Relaxed point defects in Cu2ZnSnTe2Se2 (P1)

Each is one defect in a periodic cell, named by the atoms that it adds and removes. Nearby atoms may have rearranged, and its site needn't be the most stable one. Unless it was free, the lattice is the bulk crystal's, which may come from another functional.

Zn in place of one Sn atom (Cu12Se12Sn5Te12Zn7, charge -2), loosely relaxed in r2SCAN:
48
Lattice="-2.9698 -8.8581 -5.9064 2.9721 -8.8697 5.9212 -11.8167 0.0015 -0.0345" pbc="T T T"
Se -10.249 -10.404 -4.505
Se -4.327 -10.395 -4.513
Te -13.423 -7.314 -4.544
Te -7.521 -7.314 -4.503
Cu -8.875 -11.684 -2.953
Cu -2.951 -11.68 -2.97
Sn -11.812 -8.965 -2.982
Sn -5.908 -9.005 -2.965
Cu -8.912 -5.733 -2.99
Cu -2.913 -5.733 -2.929
Se -1.456 -4.481 -1.483
Te -10.289 -13.18 -1.389
Te -4.373 -13.171 -1.405
Se -7.454 -10.438 -1.425
Se -1.527 -10.445 -1.425
Te -10.274 -7.26 -1.404
Te -4.364 -7.265 -1.414
Se -7.445 -4.526 -1.447
Zn -2.741 -3.023 -0.07
Zn -8.766 -2.892 -0.089
Cu -6.054 -17.717 -0.002
Zn -2.808 -14.786 0
Cu -6.086 -11.841 0.012
Cu -0.117 -11.783 0.049
Zn -2.797 -8.869 0.011
Cu -6.043 -5.895 -0.014
Cu -0.173 -5.888 -0.01
Zn -8.648 -14.736 0.05
Zn -8.803 -8.924 0.056
Se -1.358 -13.362 1.426
Te -4.546 -10.288 1.391
Se -7.272 -7.454 1.384
Se -1.345 -7.459 1.438
Te -10.436 -4.382 1.361
Te -4.53 -4.364 1.395
Se -7.333 -13.298 1.467
Te -10.378 -10.384 1.48
Zn -8.837 -11.997 2.935
Sn -2.934 -11.945 2.949
Cu 0.055 -8.768 2.948
Sn -8.831 -6.036 2.922
Sn -2.94 -6.044 2.943
Cu -5.937 -8.759 2.96
Te -7.382 -10.319 4.396
Te -1.402 -10.231 4.52
Se -4.491 -7.496 4.462
Se 1.447 -7.5 4.491
Cu 2.885 -8.896 5.884

Sn in place of one Se atom (Cu12Se11Sn7Te12Zn6, charge -2), loosely relaxed in r2SCAN:
48
Lattice="-2.9698 -8.8581 -5.9064 2.9721 -8.8697 5.9212 -11.8167 0.0015 -0.0345" pbc="T T T"
Cu -3.183 -8.814 -5.869
Te -7.457 -7.325 -4.61
Se -4.418 -10.407 -4.527
Se -10.259 -10.298 -4.464
Te -13.391 -7.344 -4.519
Cu -8.892 -5.817 -3.166
Cu -8.845 -11.672 -3.058
Cu -3.096 -11.669 -2.972
Sn -5.914 -8.959 -2.96
Cu -2.937 -5.748 -2.989
Sn -11.822 -8.978 -2.823
Te -10.237 -13.184 -1.485
Se -7.465 -10.437 -1.475
Te -10.191 -7.127 -1.453
Se -1.614 -10.566 -1.411
Te -4.248 -7.341 -1.429
Se -1.544 -4.512 -1.445
Te -4.374 -13.138 -1.327
Sn -7.521 -4.819 -1.219
Cu -0.074 -11.809 -0.057
Zn -8.708 -8.828 -0.054
Zn -2.922 -2.94 -0.09
Zn -8.724 -14.789 -0.021
Zn -2.717 -14.709 0.001
Cu -6.042 -11.723 0.002
Zn -2.766 -8.969 0.036
Cu -0.115 -5.844 -0.002
Zn -8.654 -2.898 0.005
Cu -5.942 -6.242 0.09
Te -10.449 -10.254 1.331
Te -4.636 -4.44 1.28
Se -7.289 -13.296 1.364
Se -1.272 -13.329 1.383
Se -1.338 -7.43 1.35
Te -10.503 -4.302 1.427
Te -4.525 -10.268 1.466
Se -7.269 -7.604 1.537
Sn -8.844 -11.906 2.935
Cu 0.016 -8.686 2.909
Sn -8.866 -6.008 2.876
Sn -2.921 -5.975 2.922
Sn -3.017 -12.128 2.989
Cu -5.868 -8.811 3.093
Te -1.425 -10.212 4.379
Se -4.448 -7.472 4.495
Se 1.431 -7.463 4.457
Te -7.39 -10.224 4.594
Cu -3.055 -8.887 5.862

Sn in place of one Se atom (Cu12Se11Sn7Te12Zn6, charge -1, atomic moments summing to 0.7 μB), loosely relaxed in r2SCAN:
48
Lattice="-2.9698 -8.8581 -5.9064 2.9721 -8.8697 5.9212 -11.8167 0.0015 -0.0345" pbc="T T T"
Te -7.472 -7.344 -4.634
Se -4.388 -10.399 -4.529
Te -13.405 -7.336 -4.537
Se -10.24 -10.304 -4.447
Cu -8.881 -5.847 -3.153
Cu -8.847 -11.666 -3.015
Cu -3.082 -11.654 -2.953
Sn -5.917 -8.959 -2.991
Cu -2.939 -5.727 -3.015
Sn -11.837 -8.96 -2.874
Te -10.241 -13.168 -1.456
Se -7.445 -10.425 -1.475
Te -4.314 -7.269 -1.459
Te -10.23 -7.165 -1.451
Se -1.531 -4.516 -1.455
Te -4.398 -13.157 -1.36
Se -1.612 -10.496 -1.422
Sn -7.537 -4.82 -1.24
Cu -0.107 -11.787 -0.061
Zn -8.73 -8.851 -0.062
Zn -2.879 -2.929 -0.1
Cu -0.173 -17.705 0.021
Zn -8.716 -14.787 -0.018
Zn -2.727 -14.726 -0.016
Cu -6.048 -11.741 -0.005
Zn -2.811 -8.902 0.014
Cu -0.119 -5.852 0.005
Zn -8.646 -2.943 0.117
Cu -5.928 -6.212 0.19
Te -10.451 -10.269 1.339
Te -4.568 -4.394 1.349
Se -7.268 -13.316 1.371
Se -1.3 -13.317 1.363
Te -4.522 -10.273 1.432
Se -1.354 -7.421 1.367
Se -7.302 -7.599 1.529
Te -10.508 -4.33 1.454
Sn -8.828 -11.909 2.928
Cu 0.013 -8.692 2.908
Sn -8.86 -6.012 2.918
Sn -2.924 -6.012 2.934
Sn -3.015 -12.101 2.97
Cu -5.869 -8.812 3.058
Te -1.42 -10.225 4.378
Se -4.455 -7.485 4.476
Se 1.438 -7.488 4.458
Te -7.316 -10.258 4.588
Cu -3.061 -8.908 5.841

Sn in place of one Te atom (Cu12Se12Sn7Te11Zn6, charge -2), loosely relaxed in r2SCAN:
48
Lattice="-2.9698 -8.8581 -5.9064 2.9721 -8.8697 5.9212 -11.8167 0.0015 -0.0345" pbc="T T T"
Cu -9.031 -8.819 -5.824
Te -13.389 -7.293 -4.54
Se -10.21 -10.428 -4.433
Te -7.445 -7.379 -4.437
Cu -2.896 -11.598 -3.075
Sn -5.838 -9.474 -3.076
Sn -11.83 -9.014 -2.959
Cu -3.11 -5.872 -2.999
Cu -8.777 -11.662 -2.917
Cu -8.857 -5.834 -2.945
Se -1.58 -4.675 -1.556
Te -4.365 -13.049 -1.463
Te -4.485 -7.41 -1.483
Te -10.29 -13.184 -1.429
Se -1.587 -10.441 -1.384
Te -10.314 -7.301 -1.389
Se -7.425 -4.578 -1.423
Se -7.582 -10.456 -1.213
Cu -11.9 -17.413 -0.225
Zn -2.606 -2.991 -0.129
Zn -8.712 -2.924 -0.079
Zn -8.684 -14.735 0.002
Zn -2.937 -14.729 0.042
Cu -6.057 -11.822 0.045
Cu -0.144 -11.822 0.007
Zn -2.932 -8.835 0.019
Cu -5.956 -5.893 -0.024
Cu -0.196 -5.925 -0.005
Zn -8.839 -8.91 0.117
Se -0.797 -1.655 0.823
Te -10.404 -4.423 1.331
Se -7.267 -13.399 1.448
Se -1.404 -13.355 1.407
Se -1.411 -7.465 1.441
Se -7.287 -7.397 1.365
Te -4.46 -4.298 1.359
Te -10.521 -10.362 1.504
Te -4.642 -10.293 1.54
Sn -8.86 -6.031 2.919
Sn -2.936 -11.959 3.004
Cu -0.084 -8.774 2.993
Cu -5.942 -8.548 2.951
Sn -2.933 -5.982 2.952
Sn -8.749 -11.935 3.065
Se 1.307 -7.394 4.437
Se -4.449 -7.463 4.492
Te -1.437 -10.244 4.607
Sn -7.213 -10.111 4.594

Sn in place of one Cu atom (Cu11Se12Sn7Te12Zn6, charge +3), relaxed in r2SCAN:
48
Lattice="-2.9698 -8.8581 -5.9064 2.9721 -8.8697 5.9212 -11.8167 0.0015 -0.0345" pbc="T T T"
Se -4.3 -10.409 -4.511
Te -13.464 -7.323 -4.537
Se -10.353 -10.533 -4.406
Te -7.376 -7.228 -4.371
Cu -2.97 -5.769 -2.954
Cu -8.838 -11.724 -2.935
Cu -2.961 -11.665 -2.941
Sn -5.82 -9.115 -2.865
Sn -11.892 -8.883 -2.873
Cu -8.929 -5.736 -2.942
Se -1.536 -4.547 -1.453
Te -10.308 -13.173 -1.42
Te -4.376 -13.135 -1.383
Se -7.484 -10.466 -1.418
Se -1.541 -10.463 -1.414
Te -4.369 -7.26 -1.405
Te -10.267 -7.232 -1.368
Se -7.438 -4.576 -1.438
Zn -2.729 -14.726 -0.119
Zn -8.824 -3.052 -0.113
Cu -6.081 -11.812 -0.005
Cu -0.172 -11.835 0.014
Zn -8.714 -8.864 0.018
Zn -2.808 -8.879 -0.021
Cu -6.047 -5.936 -0.021
Cu -0.152 -5.867 0.002
Sn -6.023 -0.046 -0.034
Zn -8.793 -14.704 0.081
Zn -2.724 -3.052 0.073
Se -1.362 -13.376 1.427
Se -7.269 -13.348 1.415
Te -10.46 -10.311 1.364
Te -4.582 -10.259 1.36
Se -1.342 -7.456 1.372
Se -7.255 -7.449 1.403
Te -10.473 -4.381 1.4
Te -4.563 -4.39 1.37
Sn -3.057 -12.02 2.841
Sn -8.847 -11.941 2.933
Cu -5.935 -8.761 2.926
Cu 0.084 -8.653 2.881
Sn -8.836 -6.047 2.909
Sn -2.826 -5.962 2.854
Te -1.237 -10.356 4.309
Se -4.561 -7.386 4.374
Te -7.33 -10.222 4.497
Se 1.463 -7.508 4.477
Cu 2.832 -8.87 5.919

Sn in place of one Cu atom (Cu11Se12Sn7Te12Zn6, charge +1), loosely relaxed in r2SCAN:
48
Lattice="-2.9698 -8.8581 -5.9064 2.9721 -8.8697 5.9212 -11.8167 0.0015 -0.0345" pbc="T T T"
Se -4.271 -10.402 -4.497
Te -13.381 -7.354 -4.521
Te -7.495 -7.37 -4.542
Se -10.49 -10.822 -4.073
Sn -5.854 -9.033 -2.956
Cu -8.837 -5.804 -2.987
Cu -2.923 -5.787 -2.961
Cu -2.942 -11.68 -2.925
Sn -11.886 -9.03 -2.852
Cu -8.718 -11.847 -2.788
Se -7.458 -4.53 -1.452
Se -1.482 -4.541 -1.472
Te -4.357 -13.146 -1.374
Se -7.381 -10.453 -1.408
Te -10.26 -7.277 -1.438
Te -4.387 -7.244 -1.416
Te -10.339 -13.181 -1.306
Se -1.628 -10.44 -1.325
Zn -2.781 -14.803 -0.07
Zn -8.69 -8.861 -0.054
Cu -0.118 -17.714 0.02
Cu -6.016 -11.81 0.038
Zn -2.884 -8.844 0.04
Cu -6.056 -5.873 -0.034
Cu -0.14 -5.933 -0.041
Zn -8.817 -3.05 -0.004
Zn -2.697 -2.959 -0.037
Zn -8.741 -14.689 0.083
Cu -0.215 -11.804 0.054
Te -10.41 -10.292 1.321
Te -4.53 -4.273 1.28
Se -1.369 -13.418 1.425
Se -7.225 -13.345 1.436
Se -7.273 -7.425 1.355
Se -1.368 -7.435 1.379
Te -10.527 -4.444 1.402
Te -4.558 -10.277 1.461
Cu 0.123 -8.633 2.831
Sn -2.848 -5.854 2.8
Sn -2.934 -11.989 2.915
Sn -8.797 -11.906 2.929
Cu -5.947 -8.697 2.917
Sn -8.81 -6.025 2.924
Se -4.653 -7.069 4.157
Te -1.187 -10.278 4.316
Te -7.275 -10.194 4.525
Se 1.48 -7.511 4.466
Sn -3.489 -9.086 5.743

Sn in place of one Cu atom (Cu11Se12Sn7Te12Zn6, charge +2, atomic moments summing to 0.7 μB), loosely relaxed in r2SCAN:
48
Lattice="-2.9698 -8.8581 -5.9064 2.9721 -8.8697 5.9212 -11.8167 0.0015 -0.0345" pbc="T T T"
Se -4.287 -10.408 -4.503
Te -13.429 -7.341 -4.533
Te -7.386 -7.265 -4.433
Se -10.427 -10.663 -4.248
Cu -8.893 -5.762 -2.965
Cu -2.95 -5.782 -2.959
Cu -8.798 -11.779 -2.869
Cu -2.962 -11.673 -2.926
Sn -5.82 -9.069 -2.9
Sn -11.902 -8.953 -2.866
Se -1.508 -4.554 -1.461
Te -10.337 -13.176 -1.377
Te -4.373 -13.144 -1.375
Se -7.429 -10.464 -1.424
Se -1.59 -10.452 -1.364
Te -10.271 -7.259 -1.418
Te -4.364 -7.254 -1.396
Se -7.458 -4.549 -1.434
Zn -2.732 -14.75 -0.103
Zn -8.83 -3.049 -0.05
Sn -6.158 -0.093 -0.059
Cu -6.058 -11.815 0.016
Cu -0.184 -11.81 0.037
Zn -8.699 -8.861 -0.046
Zn -2.845 -8.867 0.03
Cu -6.05 -5.903 -0.033
Cu -0.146 -5.906 -0.019
Zn -2.711 -3.012 0.023
Cu -0.132 0 -0.001
Zn -8.78 -14.703 0.061
Te -10.42 -10.294 1.335
Te -4.551 -4.333 1.329
Se -7.26 -13.357 1.416
Se -1.355 -13.386 1.426
Te -4.581 -10.274 1.414
Se -7.271 -7.438 1.363
Se -1.358 -7.444 1.386
Te -10.507 -4.413 1.407
Sn -2.857 -5.919 2.838
Sn -2.998 -12.01 2.886
Sn -8.829 -11.93 2.925
Cu -5.959 -8.729 2.91
Cu 0.107 -8.643 2.855
Sn -8.828 -6.037 2.902
Te -1.196 -10.327 4.312
Se -4.614 -7.254 4.269
Te -7.307 -10.213 4.504
Se 1.476 -7.511 4.469

Sn in place of one Zn atom (Cu12Se12Sn7Te12Zn5, charge +2), loosely relaxed in r2SCAN:
48
Lattice="-2.9698 -8.8581 -5.9064 2.9721 -8.8697 5.9212 -11.8167 0.0015 -0.0345" pbc="T T T"
Cu -8.994 -8.876 -5.899
Se -10.234 -10.41 -4.52
Se -4.339 -10.411 -4.486
Te -7.51 -7.328 -4.518
Te -13.54 -7.383 -4.417
Cu -8.837 -11.665 -2.996
Cu -2.968 -11.678 -2.951
Sn -5.91 -8.989 -2.966
Sn -11.745 -9.035 -2.914
Cu -8.834 -5.791 -2.947
Cu -3.016 -5.713 -2.908
Te -10.373 -13.104 -1.504
Te -4.366 -13.173 -1.396
Se -7.442 -10.451 -1.447
Se -1.542 -10.464 -1.424
Te -4.384 -7.279 -1.397
Te -10.277 -7.246 -1.406
Se -7.435 -4.532 -1.446
Se -1.545 -4.53 -1.416
Sn -8.741 -14.796 -0.007
Zn -2.813 -14.788 0.003
Cu -6.036 -11.804 -0.033
Cu -0.176 -11.798 0.049
Zn -8.693 -8.867 -0.04
Zn -2.808 -8.881 -0.005
Cu -6.056 -5.902 -0.023
Cu -0.152 -5.9 0.001
Zn -8.712 -2.986 -0.017
Zn -2.819 -2.944 -0.013
Cu -0.171 -0.02 -0.004
Se -1.378 -13.364 1.423
Te -10.45 -10.266 1.357
Te -4.537 -10.295 1.397
Se -7.246 -7.458 1.387
Se -1.338 -7.468 1.398
Te -10.471 -4.37 1.368
Te -4.55 -4.377 1.373
Se -7.199 -13.284 1.487
Cu -5.922 -8.761 2.92
Sn -8.916 -6.113 2.853
Sn -2.867 -5.989 2.87
Sn -8.895 -11.875 3.001
Sn -2.932 -11.942 2.958
Cu 0.016 -8.733 2.953
Se -4.4 -7.588 4.39
Te -7.297 -10.217 4.524
Te -1.402 -10.218 4.499
Se 1.426 -7.515 4.498

Zn in place of one Cu atom (Cu23Se24Sn12Te24Zn13, charge +1), relaxed in r2SCAN:
96
Lattice="-8.8805 8.8705 -5.9384 -5.8741 -5.9194 11.798 5.9411 5.8977 11.8226" pbc="T T T"
Se -7.448 7.276 -1.466
Te -4.376 4.56 -1.42
Zn -2.811 2.943 -0.014
Cu -6.048 5.913 -0.035
Zn -8.718 8.853 -0.032
Te -4.551 1.531 1.379
Se -7.255 4.368 1.375
Se -1.367 4.365 1.41
Te -4.555 7.446 1.38
Se -7.275 10.277 1.391
Sn -2.932 -0.122 2.94
Cu -5.869 3.119 2.91
Sn -8.802 5.808 2.898
Sn -2.933 5.792 2.931
Cu -5.893 9.007 2.929
Cu 0.002 3.097 2.958
Te -7.266 1.554 4.416
Se -10.406 4.345 4.419
Te -1.399 1.598 4.505
Se -4.466 4.318 4.458
Te -7.312 7.532 4.486
Te -1.41 7.508 4.5
Se -4.475 10.23 4.455
Zn -5.722 5.917 5.841
Zn -5.725 -0.051 5.918
Zn -8.979 2.925 5.881
Cu -3.076 2.944 5.892
Cu 2.809 2.952 5.918
Zn -11.672 5.92 5.904
Zn 0.152 5.888 5.903
Cu -3.092 8.85 5.888
Zn -5.748 11.805 5.872
Te -7.488 -1.437 7.285
Te -1.586 -1.434 7.299
Se -10.253 1.372 7.321
Se -4.29 1.406 7.299
Te -7.443 4.516 7.332
Te -1.587 4.484 7.3
Se -10.212 7.332 7.293
Se -4.308 7.317 7.305
Se 1.603 7.312 7.319
Te -1.59 10.386 7.295
Se -4.303 13.226 7.298
Sn -5.873 -3.091 8.849
Cu -8.818 0.111 8.84
Cu -2.923 0.13 8.848
Cu -2.932 6.042 8.844
Cu -8.864 6.059 8.847
Sn -5.883 8.743 8.83
Sn 0.034 8.728 8.847
Cu -2.933 11.947 8.839
Sn -5.852 2.784 8.868
Sn 0.032 2.828 8.856
Sn -11.812 2.873 8.852
Cu 2.974 6.042 8.863
Te -4.333 -1.36 10.398
Se -7.421 1.344 10.368
Se -1.51 1.362 10.373
Te -10.246 4.566 10.397
Te -4.344 4.558 10.395
Te 1.568 4.552 10.413
Se -7.416 7.271 10.351
Se -1.507 7.261 10.368
Te -4.342 10.463 10.392
Cu -6.018 -0.026 11.797
Cu -0.124 -0.004 11.811
Zn -8.681 2.934 11.789
Zn -2.782 2.927 11.801
Cu -6.032 5.892 11.782
Cu -0.116 5.89 11.802
Cu 5.779 5.893 11.816
Zn -8.688 8.84 11.778
Zn -2.766 8.846 11.78
Te -4.54 -4.38 13.195
Te -4.522 1.521 13.197
Te 1.386 1.528 13.207
Se -7.238 4.359 13.205
Se -1.334 4.362 13.222
Te -4.524 7.439 13.171
Se -7.238 10.267 13.199
Cu -5.876 3.069 14.742
Sn -2.954 5.743 14.719
Sn -8.823 5.775 14.724
Cu -5.876 8.965 14.728
Sn -2.913 -0.127 14.766
Cu 0.04 3.079 14.758
Se -4.448 -1.602 16.276
Te -1.363 1.592 16.312
Se -4.45 4.284 16.274
Se 1.466 4.305 16.278
Te -7.293 7.499 16.283
Cu -3.05 2.92 17.707
Cu 2.85 2.932 17.716
Zn -5.756 5.855 17.655
Te -1.555 -1.434 19.112
Se -1.478 1.347 22.182

One Cu vacancy (Cu23Se24Sn12Te24Zn12, charge -1), loosely relaxed in r2SCAN:
95
Lattice="-8.8805 8.8705 -5.9384 -5.8741 -5.9194 11.798 5.9411 5.8977 11.8226" pbc="T T T"
Se -7.452 7.276 -1.452
Te -4.37 4.56 -1.405
Zn -2.82 2.933 0
Cu -6.063 5.898 -0.012
Zn -8.716 8.863 -0.045
Te -4.57 1.54 1.409
Se -7.286 4.37 1.411
Se -1.367 4.367 1.412
Te -4.543 7.441 1.375
Se -7.265 10.281 1.383
Sn -2.94 -0.124 2.945
Cu 0.023 3.089 2.942
Sn -8.885 5.787 2.93
Cu -5.895 8.993 2.925
Cu -5.96 3.043 2.989
Sn -2.95 5.773 2.951
Se -10.326 4.313 4.448
Te -1.401 1.613 4.495
Se -4.496 4.316 4.462
Te -7.308 7.505 4.468
Te -1.397 7.502 4.499
Se -4.474 10.224 4.45
Te -7.417 1.658 4.584
Zn -5.774 0.046 5.831
Zn -11.626 5.856 5.819
Cu -3.096 2.947 5.894
Cu 2.846 2.935 5.9
Zn -5.795 5.865 5.936
Zn 0.178 5.888 5.902
Cu -3.086 8.847 5.887
Zn -5.744 11.797 5.878
Te -7.538 4.373 7.192
Te -7.487 -1.41 7.28
Te -1.579 -1.41 7.292
Se -4.307 1.41 7.319
Se -10.18 1.459 7.282
Te -1.574 4.481 7.294
Se -10.199 7.3 7.28
Se -4.305 7.312 7.301
Se 1.616 7.321 7.323
Te -1.575 10.385 7.285
Se -4.297 13.23 7.296
Sn -5.867 -3.081 8.84
Cu -8.875 0.152 8.823
Sn -11.762 2.781 8.803
Sn -5.893 2.863 8.809
Cu -8.786 5.976 8.771
Cu -2.93 6.034 8.845
Sn -5.874 8.726 8.835
Cu -2.923 11.942 8.838
Cu -2.934 0.129 8.855
Sn 0.037 2.823 8.858
Cu 2.99 6.038 8.861
Sn 0.033 8.736 8.855
Se -7.401 1.36 10.342
Se -7.42 7.244 10.334
Te -4.336 -1.363 10.411
Se -1.507 1.356 10.377
Te -10.242 4.537 10.362
Te -4.339 4.545 10.395
Te 1.574 4.552 10.415
Se -1.507 7.264 10.372
Te -4.345 10.459 10.39
Cu -6.026 -0.015 11.788
Cu -0.112 -0.025 11.803
Zn -8.671 2.931 11.769
Zn -2.782 2.931 11.803
Cu -6.022 5.891 11.787
Cu -0.113 5.893 11.812
Cu 5.815 5.893 11.817
Zn -8.674 8.832 11.768
Zn -2.781 8.84 11.807
Te -4.494 -4.393 13.207
Te -4.516 1.513 13.2
Te 1.393 1.517 13.216
Se -7.231 4.35 13.205
Se -1.334 4.353 13.222
Te -4.516 7.42 13.195
Se -7.235 10.261 13.194
Sn -2.88 -0.146 14.746
Sn -8.791 5.777 14.744
Cu -5.853 3.077 14.753
Cu 0.048 3.083 14.762
Sn -2.865 5.807 14.78
Cu -5.823 9.034 14.754
Se -4.428 -1.606 16.272
Te -1.36 1.589 16.313
Se -4.437 4.321 16.267
Se 1.461 4.317 16.291
Te -7.243 7.512 16.294
Cu -3.043 2.944 17.7
Cu 2.852 2.938 17.721
Zn -5.664 5.907 17.748
Te -1.534 -1.444 19.115
Se -1.467 1.347 22.19
